Relaxed structures: R-3m RbPrSe2(10-14) on F-43m ZnTe(110)

2 cells of RbPrSe2(10-14) on 3 of ZnTe(110), with [1-210] along [1-10]; the film is strained by −1.7% and −2.9% in the plane and +1.1% along its normal. The learned potential PET-MAD placed the film on the substrate, for up to three pairs of terminations. DFT then relaxed up to 6 Å on each side of the interface, with the rest of the substrate held and the rest of the film rigid, and the same atoms of each slab alone.

The interface (12 Pr, 12 Rb, 24 Se, 27 Te and 27 Zn atoms), relaxed in r2SCAN+rVV10:
102
Lattice="4.303 0 0 0 18.256 0 0 0 50.4" pbc="T T F"
Te 2.148 4.4 6.71
Te 2.148 10.485 6.71
Te 2.148 16.57 6.71
Zn 4.298 5.62 7.438
Zn 4.298 11.705 7.438
Zn 4.298 17.79 7.438
Zn 2.15 3.059 8.971
Zn 2.15 9.144 8.971
Zn 2.15 15.23 8.971
Te 4.3 1.528 9.075
Te 4.3 7.614 9.075
Te 4.3 13.699 9.075
Te 2.152 4.547 11.179
Zn 0.001 6.075 11.222
Te 2.152 10.633 11.179
Zn 0.001 12.16 11.222
Te 2.152 16.718 11.179
Zn 0.001 18.245 11.222
Te 0 1.521 13.345
Zn 2.151 3.043 13.345
Te 0 7.607 13.345
Zn 2.151 9.128 13.345
Te 0 13.692 13.345
Zn 2.151 15.213 13.345
Zn 0 0 15.496
Te 2.151 4.564 15.496
Zn 0 6.085 15.496
Te 2.151 10.649 15.496
Zn 0 12.171 15.496
Te 2.151 16.735 15.496
Te 0 1.521 17.648
Zn 2.151 3.043 17.648
Te 0 7.607 17.648
Zn 2.151 9.128 17.648
Te 0 13.692 17.648
Zn 2.151 15.213 17.648
Te 2.152 4.545 19.743
Zn 0.001 5.994 19.672
Te 2.151 10.794 19.729
Zn 0.001 18.206 19.825
Te 2.152 16.645 19.885
Zn 0 12.323 19.967
Te 0 7.637 21.682
Zn 2.152 9.093 21.656
Te 0 1.57 21.92
Zn 2.151 3.034 21.885
Zn 2.153 15.207 22.156
Te 0.002 13.6 22.373
Zn 4.299 5.802 23.437
Te 2.148 4.565 24.019
Te 2.154 10.133 24.006
Te 2.153 17.005 24.144
Zn 0.002 0.329 24.256
Zn 0.003 11.504 24.416
Rb 2.155 13.993 26.213
Se 0.003 1.749 26.319
Se 0.004 11.489 26.941
Pr 2.156 9.355 27.215
Pr 2.155 18.118 27.192
Rb 2.165 4.502 27.369
Se 0.005 7.314 27.393
Se 0.003 16.147 27.589
Se 2.156 0.288 30.131
Se 2.156 9.426 30.174
Rb 0.004 12.037 30.309
Pr 0.005 7.388 30.416
Rb 0.004 2.764 30.511
Pr 0.004 16.452 30.471
Se 2.156 5.338 30.664
Se 2.156 14.477 30.734
Se 0.006 7.468 33.453
Se 0.006 16.596 33.453
Rb 2.155 0.858 33.675
Pr 2.155 5.425 33.675
Rb 2.155 9.986 33.675
Pr 2.155 14.553 33.675
Se 0.001 3.377 33.897
Se 0.001 12.505 33.897
Se 2.158 5.488 36.686
Se 2.158 14.616 36.686
Pr 0.003 3.444 36.907
Rb 0.004 8.005 36.908
Pr 0.003 12.572 36.907
Rb 0.004 17.133 36.908
Se 2.152 1.397 37.13
Se 2.152 10.524 37.13
Se 0.003 3.446 39.957
Se 0.003 12.575 39.957
Pr 2.153 1.432 40.179
Rb 2.155 5.947 40.173
Pr 2.153 10.56 40.179
Rb 2.155 15.075 40.173
Se 4.301 8.487 40.305
Se 4.301 17.615 40.305
Se 2.155 1.321 43.186
Pr 0 8.37 43.224
Se 2.155 10.449 43.186
Pr 0 17.497 43.224
Rb 0.005 3.884 43.578
Se 2.151 6.464 43.617
Rb 0.005 13.012 43.578
Se 2.151 15.592 43.617

The strained slab of R-3m RbPrSe2(10-14) alone (12 Pr, 12 Rb and 24 Se atoms), relaxed in r2SCAN+rVV10:
48
Lattice="4.303 0 0 0 18.256 0 0 0 30.24" pbc="T T F"
Se 0.005 2.264 6.831
Rb 2.158 4.858 6.829
Se 0.005 11.392 6.832
Rb 2.157 13.987 6.824
Pr 2.156 0.367 7.27
Se 0.005 7.424 7.261
Pr 2.156 9.496 7.271
Se 0.005 16.552 7.26
Se 2.157 0.262 10.147
Se 2.157 9.39 10.148
Rb 0.006 2.814 10.267
Pr 0.006 7.315 10.258
Rb 0.006 11.942 10.269
Pr 0.006 16.443 10.257
Se 2.157 5.315 10.471
Se 2.157 14.443 10.471
Se 0.008 7.382 13.282
Se 0.008 16.51 13.282
Rb 2.157 0.772 13.504
Pr 2.156 5.339 13.504
Rb 2.157 9.9 13.504
Pr 2.156 14.467 13.504
Se 0.002 3.291 13.726
Se 0.002 12.419 13.726
Se 2.159 5.402 16.515
Se 2.159 14.53 16.515
Pr 0.005 3.358 16.736
Rb 0.005 7.919 16.737
Pr 0.005 12.486 16.736
Rb 0.005 17.047 16.737
Se 2.154 1.311 16.959
Se 2.154 10.439 16.959
Se 0.005 3.361 19.786
Se 0.005 12.489 19.786
Pr 2.155 1.346 20.008
Rb 2.157 5.861 20.002
Pr 2.155 10.474 20.008
Rb 2.157 14.989 20.002
Se 0 8.401 20.134
Se 0 17.529 20.134
Se 2.156 1.235 23.015
Se 2.156 10.363 23.015
Pr 0.001 8.284 23.054
Pr 0.001 17.412 23.054
Rb 0.007 3.798 23.407
Se 2.152 6.378 23.446
Rb 0.007 12.926 23.407
Se 2.152 15.506 23.446
